Relaxed structures from a DFT study of these cases:
- tricarbonyl(trimethylenemethane)ruthenium adsorbed on a full inhibitor layer of dichlorodimethylsilane (bound by SiMe2Cl2 + H* → SiC2H6Cl* + HCl; 2.6 per nm²) on amorphous Si3N4 with 4.3 NH2 and 4.3 NH per nm²
- the reaction N-H* + Ru(tmm)(CO)3 → N-Ru(CO)3(tmm·H)* (Ru(tmm)(CO)3 = tricarbonyl(trimethylenemethane)ruthenium) at a full inhibitor layer of dichlorodimethylsilane (bound by SiMe2Cl2 + H* → SiC2H6Cl* + HCl; 2.6 per nm²) on amorphous Si3N4 with 4.3 NH2 and 4.3 NH per nm²
- tricarbonyl(trimethylenemethane)ruthenium adsorbed on a full inhibitor layer of dichlorodimethylsilane (bound by SiMe2Cl2 + H* → SiC2H6Cl* + HCl; 2.6 per nm²), less one molecule per cell, on amorphous Si3N4 with 4.3 NH2 and 4.3 NH per nm²
- the reaction N-H* + Ru(tmm)(CO)3 → N-Ru(CO)3(tmm·H)* (Ru(tmm)(CO)3 = tricarbonyl(trimethylenemethane)ruthenium) at a full inhibitor layer of dichlorodimethylsilane (bound by SiMe2Cl2 + H* → SiC2H6Cl* + HCl; 2.6 per nm²), less one molecule per cell, on amorphous Si3N4 with 4.3 NH2 and 4.3 NH per nm²
- the reaction Ru(tmm)(CO)3 → Ru(tmm)(CO)2* + CO (Ru(tmm)(CO)3 = tricarbonyl(trimethylenemethane)ruthenium) at a full inhibitor layer of dichlorodimethylsilane (bound by SiMe2Cl2 + H* → SiC2H6Cl* + HCl; 2.6 per nm²), less one molecule per cell, on amorphous Si3N4 with 4.3 NH2 and 4.3 NH per nm²

They can include metastable forms and reference structures, such as a clean host or a free molecule. Learned potentials proposed many of the starting structures, and made any amorphous part.

A slab (C13Cl3H49N46O3RuSi34), relaxed in r2SCAN+rVV10 with the first 39 atoms held:
149
Lattice="10.7284 0 0 0.5929 10.8538 0 0 0 30" pbc="T T F"
H 2.188 4.547 6
H 5.754 2.33 6.18
H 10.494 4.261 6.169
H 3.997 7.335 6.398
H 6.981 8.052 6.418
H 3.483 2.948 6.589
H 6.258 10.457 6.727
H 5.228 4.859 6.786
Si 1.007 4.577 6.898
H 1.956 8.568 7.009
H 10.335 1.802 7.178
N 3.734 6.919 7.282
Si 5.192 1.868 7.478
N 3.711 2.662 7.536
N 8.811 6.255 7.483
H 2.967 10.382 7.474
N 5.474 0.144 7.553
H 8.732 0.884 7.606
H 11.187 8.916 7.608
N 0.959 6.191 7.706
Si 7.428 7.49 7.714
N 8.138 0.096 7.828
Si 4.791 5.75 7.882
Si 2.231 7.385 7.867
N 10.335 8.554 8.019
N 1.193 3.546 8.275
Si 10.277 6.88 8.401
N 3.258 10.443 8.433
Si 10.619 2.415 8.501
N 6.178 6.616 8.522
Si 6.697 0.455 8.707
N 6.376 2.136 8.839
Si 2.889 3.427 8.774
Si 9.291 9.658 8.783
Si 8.696 4.95 8.914
N 7.897 8.588 8.904
N 9.094 3.269 8.985
N 3.942 4.813 9.137
N 2.371 7.853 9.543
Si 2.266 0.796 9.612
N 0.547 1.151 9.563
Si 3.483 9.257 9.63
Si 7.49 3.034 9.849
N 9.788 5.971 9.793
N 7.274 4.748 9.894
N 3.088 2.261 9.993
N 4.98 8.622 9.988
Si 6.631 8.925 10.03
Si 6.423 6.206 10.226
N 7.097 10.535 10.342
N 9.641 10.553 10.292
Si 3.927 5.082 10.825
N 3.42 10.557 10.802
Si 10.522 0.277 10.883
Si 1.985 7.056 11.088
N 5.01 6.274 11.244
N 6.984 7.627 11.154
N 2.303 5.336 11.262
N 7.759 2.485 11.484
Si 10.027 5.748 11.457
Si 8.428 10.331 11.486
Si 3.646 2.441 11.622
N 4.639 3.784 11.634
Si 4.739 7.942 11.621
N 0.978 9.676 11.551
N 0.402 7.042 11.741
N 10.521 4.119 11.83
N 3.048 8.005 12.111
N 4.731 1.251 12.214
N 10.447 1.347 12.272
Si 9.419 2.788 12.29
N 9.011 8.862 12.286
Si 4.357 10.702 12.257
Si 1.464 4.265 12.391
Si 10.664 8.568 12.358
N 8.705 6.04 12.521
Si 6.429 1.747 12.551
N 2.207 2.689 12.563
H 4.982 4.039 12.555
Si 7.946 7.55 12.571
N 5.19 9.268 12.654
Si 2.149 9.37 12.791
N 7.266 0.284 12.874
Si 1.241 1.409 13.221
H 6.051 9.338 13.177
H 8.614 5.374 13.285
N 2.905 10.838 13.296
H 7.754 0.125 13.747
N 0.889 8.75 13.838
N 9.023 3.246 13.905
N 1.619 4.999 13.935
N 6.222 2.729 13.955
H 6.878 3.504 14.027
H 1.387 5.978 14.033
H 4.581 5.969 14.104
N 7.278 7.885 14.133
H 9.845 3.575 14.399
H 8.552 2.59 14.516
H 7.853 8.63 14.526
H 4.131 7.605 14.563
H 1.328 4.464 14.741
N 0.8 1.869 14.821
H 3.897 0.463 14.942
C 4.646 6.705 14.908
H 6.127 10.649 15.078
H 10.718 1.418 15.228
H 9.822 6.769 15.427
Si 6.373 7.138 15.392
C 4.844 0.54 15.478
H 1.565 1.812 15.483
Si 5.563 2.243 15.475
H 3.568 3.687 15.473
Si 0.544 8.775 15.492
H 4.098 6.302 15.761
Cl 9.711 10.192 15.811
Cl 7.337 5.348 15.895
C 10.563 7.181 16.116
H 2.399 10.278 16.1
C 4.34 3.427 16.206
H 0.633 6.442 16.23
H 4.656 0.29 16.526
H 4.812 4.347 16.544
H 2.77 8.597 16.508
C 1.982 9.356 16.507
H 0.289 3.775 16.569
Cl 7.156 2.085 16.838
H 5.822 9.057 16.837
C 6.444 8.167 16.928
H 3.869 2.961 17.076
H 10.084 7.303 17.09
H 7.463 8.485 17.16
H 9.365 4.173 17.269
C 10.346 3.742 17.418
H 1.679 9.531 17.542
H 1.829 2.295 17.775
H 6.073 7.579 17.77
O 2.872 5.917 18.106
C 10.503 2.676 18.358
C 1.127 2.277 18.599
C 2.027 5.312 18.592
Ru 0.581 4.323 19.346
H 1.33 1.557 19.382
H 8.684 3.178 19.419
C 9.683 2.775 19.522
C 10.197 5.841 19.683
O 9.498 6.732 19.846
H 9.836 2.07 20.33
C 1.296 4.149 21.117
O 1.713 4.006 22.171

A slab (C13Cl3H49N46O3RuSi34), relaxed in r2SCAN+rVV10 with the first 39 atoms held:
149
Lattice="10.7284 0 0 0.5929 10.8538 0 0 0 30" pbc="T T F"
H 2.188 4.547 6
H 5.754 2.33 6.18
H 10.494 4.261 6.169
H 3.997 7.335 6.398
H 6.981 8.052 6.418
H 3.483 2.948 6.589
H 6.258 10.457 6.727
H 5.228 4.859 6.786
Si 1.007 4.577 6.898
H 1.956 8.568 7.009
H 10.335 1.802 7.178
N 3.734 6.919 7.282
Si 5.192 1.868 7.478
N 3.711 2.662 7.536
N 8.811 6.255 7.483
H 2.967 10.382 7.474
N 5.474 0.144 7.553
H 8.732 0.884 7.606
H 11.187 8.916 7.608
N 0.959 6.191 7.706
Si 7.428 7.49 7.714
N 8.138 0.096 7.828
Si 4.791 5.75 7.882
Si 2.231 7.385 7.867
N 10.335 8.554 8.019
N 1.193 3.546 8.275
Si 10.277 6.88 8.401
N 3.258 10.443 8.433
Si 10.619 2.415 8.501
N 6.178 6.616 8.522
Si 6.697 0.455 8.707
N 6.376 2.136 8.839
Si 2.889 3.427 8.774
Si 9.291 9.658 8.783
Si 8.696 4.95 8.914
N 7.897 8.588 8.904
N 9.094 3.269 8.985
N 3.942 4.813 9.137
N 2.371 7.853 9.543
Si 2.266 0.796 9.612
N 0.547 1.151 9.563
Si 3.483 9.257 9.63
Si 7.49 3.033 9.848
N 9.788 5.971 9.793
N 7.275 4.748 9.894
N 3.088 2.261 9.992
N 4.981 8.623 9.988
Si 6.632 8.925 10.031
Si 6.424 6.207 10.225
N 7.097 10.534 10.343
N 9.641 10.552 10.293
Si 3.929 5.082 10.826
N 3.421 10.557 10.802
Si 10.522 0.278 10.884
Si 1.985 7.056 11.089
N 5.011 6.275 11.242
N 6.987 7.626 11.153
N 2.307 5.337 11.271
N 7.76 2.482 11.481
Si 10.029 5.747 11.456
Si 8.429 10.331 11.487
Si 3.648 2.441 11.621
N 4.644 3.783 11.629
Si 4.738 7.943 11.619
N 0.978 9.676 11.55
N 0.402 7.042 11.741
N 10.522 4.117 11.826
N 3.047 8.007 12.11
N 4.733 1.251 12.215
N 10.449 1.346 12.275
Si 9.42 2.788 12.289
N 9.011 8.862 12.289
Si 4.358 10.703 12.258
Si 1.462 4.265 12.396
Si 10.664 8.568 12.358
H 4.995 4.034 12.548
N 8.708 6.039 12.521
Si 6.432 1.748 12.55
N 2.211 2.691 12.563
Si 7.947 7.547 12.57
N 5.191 9.267 12.654
Si 2.15 9.374 12.787
N 7.269 0.285 12.875
Si 1.244 1.413 13.224
H 6.049 9.332 13.182
H 8.613 5.371 13.282
N 2.906 10.84 13.296
H 7.75 0.121 13.75
N 0.89 8.753 13.838
N 9.013 3.253 13.897
N 1.598 4.998 13.944
N 6.225 2.731 13.954
H 6.891 3.497 14.032
H 4.658 5.855 14.037
H 1.378 5.983 14.019
N 7.274 7.874 14.132
H 9.824 3.596 14.397
H 4.133 7.483 14.444
H 8.549 2.597 14.513
H 7.849 8.611 14.538
H 1.237 4.48 14.735
N 0.799 1.893 14.811
C 4.666 6.609 14.826
H 3.916 0.431 14.943
H 6.159 10.646 15.08
H 10.721 1.456 15.239
H 3.6 3.742 15.366
Si 6.356 7.108 15.372
C 4.863 0.527 15.476
H 1.558 1.94 15.479
Si 5.551 2.244 15.466
H 9.882 6.751 15.519
Si 0.571 8.79 15.494
H 4.098 6.207 15.665
Cl 9.715 10.177 15.833
Cl 7.367 5.374 15.954
H 2.373 10.363 16.093
C 4.289 3.416 16.152
H 0.743 6.474 16.239
C 10.648 7.189 16.163
H 2.845 8.687 16.399
H 4.684 0.279 16.526
C 2.021 9.403 16.474
H 4.753 4.3 16.588
O 10.18 3.838 16.775
H 5.558 8.962 16.775
Cl 7.123 2.121 16.857
H 3.714 2.917 16.936
C 6.307 8.176 16.885
H 7.271 8.647 17.092
H 10.216 7.313 17.159
H 1.763 9.507 17.53
C 10.789 4.061 17.717
H 6.033 7.566 17.747
O 3.199 6.203 18.126
C 2.391 5.516 18.56
H 1.805 1.681 18.706
C 2.222 2.458 19.336
H 3.295 2.596 19.278
Ru 1.055 4.377 19.317
H 10.388 1.958 19.9
C 10.664 5.791 19.952
O 9.988 6.624 20.349
C 10.858 2.719 20.51
C 1.556 2.784 20.559
H 3.161 4.082 21.229
C 2.091 3.915 21.252
H 10.289 3.064 21.365
H 1.569 4.285 22.126

A slab (C13Cl3H49N46O3RuSi34), relaxed in r2SCAN+rVV10 with the first 39 atoms held:
149
Lattice="10.7284 0 0 0.5929 10.8538 0 0 0 30" pbc="T T F"
H 2.188 4.547 6
H 5.754 2.33 6.18
H 10.494 4.261 6.169
H 3.997 7.335 6.398
H 6.981 8.052 6.417
H 3.483 2.948 6.589
H 6.258 10.457 6.727
H 5.228 4.859 6.786
Si 1.007 4.577 6.898
H 1.956 8.568 7.009
H 10.335 1.802 7.178
N 3.734 6.919 7.282
Si 5.192 1.868 7.478
N 3.711 2.662 7.536
N 8.811 6.255 7.483
H 2.967 10.382 7.474
N 5.474 0.144 7.553
H 8.732 0.884 7.606
H 11.187 8.916 7.608
N 0.959 6.191 7.706
Si 7.428 7.49 7.714
N 8.138 0.096 7.828
Si 4.791 5.75 7.882
Si 2.231 7.385 7.867
N 10.335 8.554 8.019
N 1.193 3.546 8.275
Si 10.277 6.88 8.401
N 3.258 10.443 8.433
Si 10.619 2.415 8.501
N 6.178 6.616 8.522
Si 6.697 0.455 8.707
N 6.376 2.136 8.839
Si 2.889 3.427 8.774
Si 9.291 9.658 8.783
Si 8.696 4.95 8.914
N 7.897 8.588 8.904
N 9.094 3.269 8.985
N 3.942 4.813 9.137
N 2.371 7.853 9.543
Si 2.263 0.799 9.614
N 0.546 1.154 9.567
Si 3.476 9.257 9.633
Si 7.496 3.031 9.844
N 9.784 5.975 9.792
N 7.275 4.747 9.895
N 3.075 2.269 10.007
N 4.975 8.625 9.983
Si 6.624 8.927 10.022
Si 6.42 6.204 10.226
N 7.1 10.534 10.333
N 9.652 10.554 10.285
Si 3.926 5.075 10.828
N 3.407 10.558 10.805
Si 10.529 0.277 10.889
Si 1.993 7.051 11.09
N 5.007 6.27 11.243
N 6.962 7.635 11.158
N 2.304 5.329 11.266
N 7.777 2.47 11.469
Si 10.024 5.749 11.454
Si 8.438 10.31 11.465
Si 3.633 2.442 11.641
N 4.632 3.78 11.646
Si 4.751 7.943 11.62
N 0.982 9.676 11.56
N 0.41 7.031 11.739
N 10.52 4.119 11.818
N 3.053 8.004 12.112
N 4.723 1.244 12.209
N 9.023 8.842 12.245
N 10.451 1.348 12.285
Si 9.426 2.791 12.289
Si 10.671 8.556 12.348
Si 4.345 10.7 12.257
Si 1.455 4.273 12.403
Si 6.443 1.711 12.508
N 8.702 6.045 12.517
N 2.196 2.694 12.605
H 4.993 4.043 12.557
Si 7.944 7.556 12.566
N 5.184 9.273 12.654
N 7.255 0.242 12.846
Si 2.148 9.36 12.804
H 6.067 9.369 13.134
Si 1.231 1.407 13.257
H 8.588 5.374 13.272
N 2.895 10.839 13.312
H 7.77 0.13 13.711
N 0.884 8.73 13.84
N 6.298 2.669 13.907
N 9.062 3.255 13.907
N 1.571 5.012 13.944
H 6.907 3.48 13.955
H 1.302 5.98 14.05
N 7.291 7.95 14.112
H 4.27 6.6 14.254
H 9.846 3.681 14.388
H 7.849 8.729 14.459
H 8.589 2.633 14.551
H 1.382 4.471 14.777
H 3.903 0.429 14.936
N 0.762 1.737 14.929
H 4.163 8.172 15.038
H 10.599 1.291 15.137
C 4.567 7.162 15.142
H 6.152 10.669 15.066
H 4.484 4.457 15.2
Si 5.538 2.263 15.392
H 9.65 6.808 15.441
Si 6.394 7.272 15.416
C 4.85 0.544 15.465
H 1.442 1.301 15.549
H 3.29 3.206 15.478
Si 11.187 8.759 15.474
Cl 7.106 5.333 15.626
Cl 9.594 10.171 15.666
C 4.281 3.558 15.776
H 4.105 6.683 16.01
H 0.488 6.4 16.145
C 10.449 7.177 16.089
H 2.461 10.087 16.098
H 4.685 0.298 16.517
C 1.833 9.335 16.579
H 4.27 3.823 16.83
H 2.472 8.484 16.83
Cl 7.001 2.209 16.885
H 2.444 4.627 16.941
H 6.746 9.256 16.863
C 6.792 8.173 16.985
H 10.036 7.298 17.093
H 3.071 2.048 17.316
H 7.791 7.919 17.341
H 1.44 9.745 17.51
Ru 0.307 2.808 17.585
C 9.586 4 17.725
C 1.798 4.478 17.794
H 6.078 7.883 17.758
C 10.079 1.27 18.105
C 2.374 2.096 18.14
O 8.843 4.792 18.107
H 1.364 5.375 18.22
O 9.561 0.412 18.67
C 1.968 3.359 18.663
H 2.384 1.248 18.815
C 5.33 5.217 18.821
C 0.868 3.232 19.595
O 5.496 4.394 19.571
H 0.425 4.133 20.001
H 0.84 2.367 20.247

A slab (C12Cl3H49N46O2RuSi34), relaxed in r2SCAN+rVV10 with the first 39 atoms held:
147
Lattice="10.7284 0 0 0.5929 10.8538 0 0 0 30" pbc="T T F"
H 2.188 4.547 6
H 5.754 2.33 6.18
H 10.494 4.261 6.169
H 3.997 7.335 6.398
H 6.981 8.052 6.417
H 3.483 2.948 6.589
H 6.258 10.457 6.727
H 5.228 4.859 6.786
Si 1.007 4.577 6.898
H 1.956 8.568 7.009
H 10.335 1.802 7.178
N 3.734 6.919 7.282
Si 5.192 1.868 7.478
N 3.711 2.662 7.536
N 8.811 6.255 7.483
H 2.967 10.382 7.474
N 5.474 0.144 7.553
H 8.732 0.884 7.606
H 11.187 8.916 7.608
N 0.959 6.191 7.706
Si 7.428 7.49 7.714
N 8.138 0.096 7.828
Si 4.791 5.75 7.882
Si 2.231 7.385 7.867
N 10.335 8.554 8.019
N 1.193 3.546 8.275
Si 10.277 6.88 8.401
N 3.258 10.443 8.433
Si 10.619 2.415 8.501
N 6.178 6.616 8.522
Si 6.697 0.455 8.707
N 6.376 2.136 8.839
Si 2.889 3.427 8.774
Si 9.291 9.658 8.783
Si 8.696 4.95 8.914
N 7.897 8.588 8.904
N 9.094 3.269 8.985
N 3.942 4.813 9.137
N 2.371 7.853 9.543
Si 2.263 0.799 9.615
N 0.545 1.152 9.567
Si 3.477 9.258 9.632
Si 7.498 3.03 9.845
N 9.779 5.981 9.79
N 7.275 4.745 9.895
N 3.07 2.272 10.013
N 4.975 8.624 9.981
Si 6.624 8.926 10.022
Si 6.421 6.203 10.225
N 7.101 10.533 10.334
N 9.654 10.55 10.287
Si 3.928 5.073 10.827
N 3.409 10.558 10.805
Si 10.531 0.276 10.894
Si 1.994 7.046 11.09
N 5.008 6.268 11.243
N 6.964 7.633 11.156
N 2.308 5.323 11.27
Si 10.02 5.748 11.448
N 7.781 2.469 11.471
Si 8.44 10.305 11.467
Si 3.634 2.443 11.647
N 4.637 3.778 11.643
Si 4.751 7.942 11.617
N 0.982 9.674 11.566
N 0.412 7.024 11.742
N 10.517 4.117 11.789
N 3.054 8.001 12.112
N 4.725 1.246 12.215
N 9.024 8.836 12.25
N 10.46 1.351 12.288
Si 9.432 2.793 12.292
Si 4.348 10.7 12.257
Si 1.435 4.265 12.398
Si 10.672 8.551 12.352
Si 6.449 1.708 12.51
H 5.029 4.036 12.542
N 8.699 6.039 12.514
N 2.202 2.701 12.625
Si 7.942 7.55 12.565
N 5.187 9.272 12.649
N 7.26 0.239 12.846
Si 2.15 9.357 12.807
H 6.063 9.36 13.142
Si 1.235 1.404 13.275
H 8.602 5.374 13.277
N 2.902 10.835 13.312
H 7.767 0.12 13.714
N 0.888 8.72 13.842
N 6.312 2.669 13.908
N 9.105 3.275 13.912
H 6.951 3.456 13.964
N 1.363 4.956 13.968
H 1.267 5.959 14.05
N 7.277 7.936 14.11
H 4.268 6.58 14.182
H 9.896 3.741 14.35
H 7.849 8.696 14.477
H 8.661 2.664 14.586
H 1.961 4.583 14.69
H 3.926 0.414 14.916
N 0.773 1.669 14.96
H 4.118 8.137 14.987
H 10.559 1.321 15.123
H 4.382 4.378 15.109
C 4.534 7.132 15.086
H 6.174 10.655 15.096
Si 5.552 2.254 15.391
H 9.622 6.798 15.445
Si 6.358 7.251 15.393
C 4.861 0.536 15.463
H 1.38 1.099 15.545
Si 11.181 8.732 15.475
Cl 7.057 5.315 15.627
H 3.275 3.111 15.653
Cl 9.581 10.138 15.659
C 4.274 3.535 15.789
H 4.058 6.636 15.937
H 0.45 6.361 16.138
C 10.43 7.156 16.087
H 2.504 9.998 16.102
H 4.67 0.311 16.516
C 1.835 9.284 16.586
H 4.373 3.901 16.809
Cl 7.012 2.196 16.881
H 2.432 8.411 16.861
H 6.396 9.181 16.944
C 6.716 8.138 16.977
H 2.541 4.597 17.106
H 10.024 7.287 17.093
H 7.781 8.121 17.211
H 3.212 2.039 17.497
H 1.45 9.726 17.506
Ru 0.401 2.715 17.555
C 9.686 3.92 17.599
H 6.186 7.645 17.795
C 1.831 4.421 17.898
O 8.949 4.737 17.936
C 10.161 1.177 18.049
C 2.445 2.052 18.258
H 1.341 5.301 18.298
O 9.622 0.34 18.628
C 1.962 3.295 18.765
H 2.432 1.197 18.924
C 0.801 3.131 19.609
H 0.303 4.015 19.988
H 0.742 2.257 20.248

A slab (C13Cl3H49N46O3RuSi34), relaxed in r2SCAN+rVV10 with the first 39 atoms held:
149
Lattice="10.7284 0 0 0.5929 10.8538 0 0 0 30" pbc="T T F"
H 2.188 4.547 6
H 5.754 2.33 6.18
H 10.494 4.261 6.169
H 3.997 7.335 6.398
H 6.981 8.052 6.417
H 3.483 2.948 6.589
H 6.258 10.457 6.727
H 5.228 4.859 6.786
Si 1.007 4.577 6.898
H 1.956 8.568 7.009
H 10.335 1.802 7.178
N 3.734 6.919 7.282
Si 5.192 1.868 7.478
N 3.711 2.662 7.536
N 8.811 6.255 7.483
H 2.967 10.382 7.474
N 5.474 0.144 7.553
H 8.732 0.884 7.606
H 11.187 8.916 7.608
N 0.959 6.191 7.706
Si 7.428 7.49 7.714
N 8.138 0.096 7.828
Si 4.791 5.75 7.882
Si 2.231 7.385 7.867
N 10.335 8.554 8.019
N 1.193 3.546 8.275
Si 10.277 6.88 8.401
N 3.258 10.443 8.433
Si 10.619 2.415 8.501
N 6.178 6.616 8.522
Si 6.697 0.455 8.707
N 6.376 2.136 8.839
Si 2.889 3.427 8.774
Si 9.291 9.658 8.783
Si 8.696 4.95 8.914
N 7.897 8.588 8.904
N 9.094 3.269 8.985
N 3.942 4.813 9.137
N 2.371 7.853 9.543
Si 2.265 0.796 9.612
N 0.546 1.151 9.563
Si 3.483 9.257 9.63
Si 7.491 3.034 9.848
N 9.789 5.97 9.793
N 7.274 4.748 9.893
N 3.087 2.261 9.993
N 4.981 8.623 9.986
Si 6.631 8.925 10.03
Si 6.423 6.206 10.225
N 7.097 10.535 10.343
N 9.641 10.551 10.292
Si 3.928 5.082 10.825
N 3.421 10.557 10.801
Si 10.521 0.278 10.884
Si 1.985 7.057 11.09
N 5.01 6.274 11.242
N 6.983 7.628 11.155
N 2.307 5.337 11.273
N 7.761 2.484 11.481
Si 10.029 5.747 11.457
N 0.978 9.677 11.55
Si 8.429 10.328 11.486
Si 3.646 2.442 11.622
N 4.643 3.782 11.629
Si 4.741 7.943 11.619
N 0.402 7.043 11.741
N 10.523 4.119 11.834
N 3.049 8.008 12.11
N 4.733 1.252 12.214
N 10.448 1.347 12.275
Si 9.422 2.789 12.295
N 9.009 8.86 12.289
Si 4.357 10.703 12.257
Si 1.464 4.267 12.401
Si 10.664 8.569 12.36
Si 6.432 1.746 12.541
H 4.995 4.035 12.546
N 8.704 6.037 12.518
N 2.211 2.691 12.567
Si 7.945 7.546 12.572
N 5.192 9.268 12.654
Si 2.149 9.374 12.79
N 7.268 0.284 12.872
Si 1.243 1.412 13.227
H 6.054 9.341 13.172
H 8.616 5.375 13.285
N 2.907 10.841 13.294
H 7.752 0.122 13.746
N 0.889 8.756 13.838
N 6.227 2.73 13.947
N 9.011 3.248 13.907
N 1.607 5.001 13.948
H 6.905 3.485 14.037
H 4.67 5.867 14.028
H 1.408 5.991 14.017
N 7.273 7.868 14.135
H 9.819 3.594 14.413
H 4.124 7.484 14.444
H 8.558 2.578 14.516
H 7.851 8.604 14.539
H 1.227 4.501 14.74
N 0.79 1.883 14.811
C 4.661 6.613 14.825
H 3.921 0.407 14.928
H 6.165 10.625 15.069
H 10.709 1.444 15.233
H 3.531 3.664 15.323
Si 5.55 2.217 15.443
Si 6.35 7.116 15.38
C 4.867 0.505 15.462
H 1.538 1.928 15.493
H 9.893 6.752 15.515
Si 0.565 8.803 15.496
H 4.078 6.195 15.647
Cl 9.701 10.192 15.809
Cl 7.337 5.375 15.982
C 4.243 3.382 16.102
H 2.375 10.376 16.084
C 10.645 7.206 16.167
H 0.744 6.497 16.26
H 2.836 8.7 16.392
H 4.689 0.262 16.513
H 4.707 4.269 16.526
C 2.016 9.421 16.469
H 5.528 8.956 16.805
Cl 7.082 2.16 16.867
H 3.764 2.719 16.876
C 6.313 8.203 16.881
O 10.621 4.015 17.008
H 7.264 8.721 17.033
H 10.198 7.326 17.156
C 0.97 3.859 17.387
H 1.769 9.541 17.526
H 6.117 7.601 17.771
H 4.106 6.108 17.91
Ru 2.645 3.641 18.222
H 2.377 6.512 18.393
C 3.211 5.823 18.453
C 2.304 1.859 18.725
O 2.037 0.822 19.148
H 5.311 4.243 19.071
C 5.322 0.36 19.184
C 4.389 4.034 19.604
C 3.35 5.006 19.61
C 2.09 4.504 20.11
H 1.221 5.15 20.063
O 5.768 0.724 20.153
H 4.462 3.34 20.431
H 2.103 3.801 20.933

A slab (C6Cl3H43N46Si34), relaxed in r2SCAN+rVV10 with the first 39 atoms held:
132
Lattice="10.7284 0 0 0.5929 10.8538 0 0 0 25" pbc="T T F"
H 2.188 4.547 6
H 5.754 2.33 6.18
H 10.494 4.261 6.169
H 3.997 7.335 6.398
H 6.981 8.052 6.418
H 3.483 2.948 6.589
H 6.258 10.457 6.727
H 5.228 4.859 6.786
Si 1.007 4.577 6.898
H 1.956 8.568 7.009
H 10.335 1.802 7.179
N 3.734 6.919 7.282
Si 5.192 1.868 7.478
N 3.711 2.662 7.536
N 8.811 6.255 7.483
H 2.967 10.382 7.474
N 5.474 0.144 7.553
H 8.732 0.884 7.606
H 11.187 8.916 7.608
N 0.959 6.191 7.706
Si 7.428 7.49 7.714
N 8.138 0.096 7.828
Si 4.791 5.75 7.882
Si 2.231 7.385 7.867
N 10.335 8.554 8.019
N 1.193 3.546 8.275
Si 10.277 6.88 8.401
N 3.258 10.443 8.433
Si 10.619 2.415 8.501
N 6.178 6.616 8.522
Si 6.697 0.455 8.707
N 6.376 2.136 8.839
Si 2.889 3.427 8.774
Si 9.291 9.658 8.783
Si 8.696 4.95 8.914
N 7.897 8.588 8.904
N 9.094 3.269 8.985
N 3.942 4.813 9.137
N 2.371 7.853 9.543
Si 2.266 0.797 9.614
N 0.548 1.149 9.56
Si 3.482 9.258 9.631
N 9.784 5.976 9.788
Si 7.492 3.031 9.853
N 7.276 4.748 9.897
N 3.083 2.265 10
N 4.98 8.623 9.985
Si 6.63 8.928 10.028
Si 6.423 6.206 10.225
N 7.098 10.536 10.343
N 9.644 10.553 10.293
Si 3.933 5.077 10.825
N 3.423 10.559 10.803
Si 10.528 0.278 10.887
Si 1.988 7.052 11.092
N 5.011 6.273 11.243
N 6.978 7.63 11.154
N 2.313 5.329 11.278
Si 10.021 5.751 11.446
N 7.766 2.479 11.486
N 0.976 9.669 11.546
Si 8.431 10.33 11.484
Si 3.651 2.444 11.628
N 4.656 3.778 11.622
Si 4.744 7.944 11.617
N 0.403 7.034 11.742
N 10.511 4.123 11.808
N 3.051 8.003 12.11
N 4.73 1.251 12.227
N 10.47 1.347 12.277
Si 9.431 2.777 12.294
N 9.009 8.857 12.285
Si 4.35 10.703 12.268
Si 1.434 4.254 12.377
Si 10.663 8.564 12.357
H 5.04 4.022 12.529
N 8.706 6.04 12.516
Si 6.434 1.742 12.56
N 2.223 2.713 12.585
Si 7.943 7.548 12.568
N 5.186 9.266 12.658
Si 2.145 9.368 12.788
N 7.272 0.278 12.876
H 6.05 9.342 13.174
Si 1.268 1.421 13.27
H 8.585 5.361 13.263
N 2.896 10.831 13.298
H 7.759 0.116 13.749
N 0.887 8.743 13.834
N 9.052 3.268 13.903
N 6.24 2.731 13.961
H 6.957 3.451 14.044
N 1.343 4.896 13.989
H 0.966 5.836 14.043
H 4.754 5.659 14.076
N 7.262 7.857 14.128
H 9.826 3.765 14.331
H 4.139 7.296 14.329
H 2.23 4.9 14.481
H 7.818 8.606 14.539
H 8.697 2.6 14.577
C 4.694 6.479 14.795
N 0.947 1.831 14.896
H 3.938 0.464 14.998
H 6.167 10.613 15.043
H 0.92 2.822 15.097
H 0.202 1.352 15.386
Si 6.359 7.064 15.359
C 4.913 0.505 15.487
Si 5.634 2.205 15.496
H 9.864 6.769 15.542
Si 0.582 8.777 15.497
H 3.571 3.506 15.62
H 4.123 6.129 15.659
Cl 9.722 10.155 15.819
Cl 7.418 5.371 15.97
H 2.342 10.401 16.105
C 10.648 7.186 16.179
C 4.414 3.345 16.298
H 0.711 6.436 16.265
H 2.888 8.733 16.314
C 2.039 9.411 16.449
H 4.766 0.237 16.537
H 4.854 4.3 16.576
H 5.461 8.903 16.721
Cl 7.278 2.068 16.793
C 6.233 8.144 16.856
H 7.175 8.652 17.075
H 4.025 2.867 17.2
H 10.218 7.335 17.171
H 1.814 9.462 17.517
H 5.966 7.535 17.722
